Relaxed structures: Sc2FeAl4Sn2

In Sc2FeAl4Sn2, every Al atom was replaced by Ga, Ge, In or Tl. Each began in the structure of Sc2FeAl4Sn2, and the atoms and the lattice relaxed within its symmetry.

Sc2FeAl4Sn2 (I4/mmm), relaxed in PBEsol (our DFT code):
{"group": "I4/mmm", "cell": {"a": 4.159, "c": 19.281}, "sites": [["Al", "8g", 0, 0.5, 0.0655], ["Fe", "2a", 0, 0, 0], ["Sc", "4e", 0, 0, 0.1715], ["Sn", "4e", 0, 0, 0.3239]]}

Sc2FeAl4Sn2 (I4/mmm), relaxed in LDA (VASP):
{"group": "I4/mmm", "cell": {"a": 4.125, "c": 19.15}, "sites": [["Al", "8g", 0, 0.5, 0.0655], ["Fe", "2a", 0, 0, 0], ["Sc", "4e", 0, 0, 0.1711], ["Sn", "4e", 0, 0, 0.3229]]}

Sc2FeAl4Sn2 (I4/mmm), relaxed in TM (VASP):
{"group": "I4/mmm", "cell": {"a": 4.158, "c": 19.272}, "sites": [["Al", "8g", 0, 0.5, 0.0654], ["Fe", "2a", 0, 0, 0], ["Sc", "4e", 0, 0, 0.1723], ["Sn", "4e", 0, 0, 0.3253]]}

Sc2FeAl4Sn2 (I4/mmm), relaxed in AM05 (SIESTA):
{"group": "I4/mmm", "cell": {"a": 4.166, "c": 19.301}, "sites": [["Al", "8g", 0, 0.5, 0.0656], ["Fe", "2a", 0, 0, 0], ["Sc", "4e", 0, 0, 0.1715], ["Sn", "4e", 0, 0, 0.3242]]}

Sc2FeGa4Sn2 (I4/mmm), relaxed in HSE06 (our DFT code):
{"group": "I4/mmm", "cell": {"a": 4.215, "c": 19.117}, "sites": [["Fe", "2a", 0, 0, 0], ["Ga", "8g", 0, 0.5, 0.0656], ["Sc", "4e", 0, 0, 0.1646], ["Sn", "4e", 0, 0, 0.3197]]}

Sc2FeGe4Sn2 (I4/mmm), unstable to distortion according to a learned potential, relaxed in r2SCAN (our DFT code):
{"group": "I4/mmm", "cell": {"a": 4.352, "c": 18.415}, "sites": [["Fe", "2a", 0, 0, 0], ["Ge", "8g", 0, 0.5, 0.0691], ["Sc", "4e", 0, 0, 0.1652], ["Sn", "4e", 0, 0, 0.3222]]}

Sc2FeGe4Sn2 (I4/mmm), unstable to distortion according to a learned potential, relaxed in HSE06 (our DFT code):
{"group": "I4/mmm", "cell": {"a": 4.332, "c": 18.422}, "sites": [["Fe", "2a", 0, 0, 0], ["Ge", "8g", 0, 0.5, 0.069], ["Sc", "4e", 0, 0, 0.166], ["Sn", "4e", 0, 0, 0.3225]]}

Sc2FeIn4Sn2 (I4/mmm), relaxed in r2SCAN (our DFT code):
{"group": "I4/mmm", "cell": {"a": 4.42, "c": 20.59}, "sites": [["Fe", "2a", 0, 0, 0], ["In", "8g", 0, 0.5, 0.0702], ["Sc", "4e", 0, 0, 0.1738], ["Sn", "4e", 0, 0, 0.3162]]}

Sc2FeIn4Sn2 (I4/mmm), relaxed in HSE06 (our DFT code):
{"group": "I4/mmm", "cell": {"a": 4.404, "c": 20.669}, "sites": [["Fe", "2a", 0, 0, 0], ["In", "8g", 0, 0.5, 0.0701], ["Sc", "4e", 0, 0, 0.1745], ["Sn", "4e", 0, 0, 0.3166]]}

Sc2FeTl4Sn2 (I4/mmm), spin-polarized, relaxed in LDA (VASP) (doubtful):
{"group": "I4/mmm", "cell": {"a": 4.408, "c": 20.595}, "sites": [["Fe", "2a", 0, 0, 0], ["Sc", "4e", 0, 0, 0.1723], ["Sn", "4e", 0, 0, 0.3109], ["Tl", "8g", 0, 0.5, 0.0725]]}

Sc2FeTl4Sn2 (I4/mmm), spin-polarized, relaxed in r2SCAN (our DFT code) (doubtful):
{"group": "I4/mmm", "cell": {"a": 4.495, "c": 21.707}, "sites": [["Fe", "2a", 0, 0, 0], ["Sc", "4e", 0, 0, 0.1813], ["Sn", "4e", 0, 0, 0.3138], ["Tl", "8g", 0, 0.5, 0.0757]]}

Sc2FeTl4Sn2 (I4/mmm), spin-polarized, relaxed in HSE06 (our DFT code) (doubtful):
{"group": "I4/mmm", "cell": {"a": 4.446, "c": 22.772}, "sites": [["Fe", "2a", 0, 0, 0], ["Sc", "4e", 0, 0, 0.1899], ["Sn", "4e", 0, 0, 0.3166], ["Tl", "8g", 0, 0.5, 0.0784]]}

Sc2FeTl4Sn2 (I4/mmm), spin-polarized, relaxed in AM05 (SIESTA):
{"group": "I4/mmm", "cell": {"a": 4.493, "c": 20.945}, "sites": [["Fe", "2a", 0, 0, 0], ["Sc", "4e", 0, 0, 0.1735], ["Sn", "4e", 0, 0, 0.3114], ["Tl", "8g", 0, 0.5, 0.0735]]}

Sc2FeTl4Sn2 (I4/mmm), held on the lattice of Sc2FeAl4Sn2, relaxed in PBEsol (our DFT code):
{"group": "I4/mmm", "cell": {"a": 4.159, "c": 19.281}, "sites": [["Fe", "2a", 0, 0, 0], ["Sc", "4e", 0, 0, 0.1753], ["Sn", "4e", 0, 0, 0.311], ["Tl", "8g", 0, 0.5, 0.0747]]}

Sc2FeTl4Sn2 (I4/mmm), held on the lattice of Sc2FeAl4Sn2, relaxed in r2SCAN (our DFT code):
{"group": "I4/mmm", "cell": {"a": 4.189, "c": 19.344}, "sites": [["Fe", "2a", 0, 0, 0], ["Sc", "4e", 0, 0, 0.1752], ["Sn", "4e", 0, 0, 0.3114], ["Tl", "8g", 0, 0.5, 0.0745]]}

Sc2FeTl4Sn2 (I4/mmm), held on the lattice of Sc2FeAl4Sn2, relaxed in HSE06 (our DFT code):
{"group": "I4/mmm", "cell": {"a": 4.172, "c": 19.373}, "sites": [["Fe", "2a", 0, 0, 0], ["Sc", "4e", 0, 0, 0.176], ["Sn", "4e", 0, 0, 0.312], ["Tl", "8g", 0, 0.5, 0.0744]]}
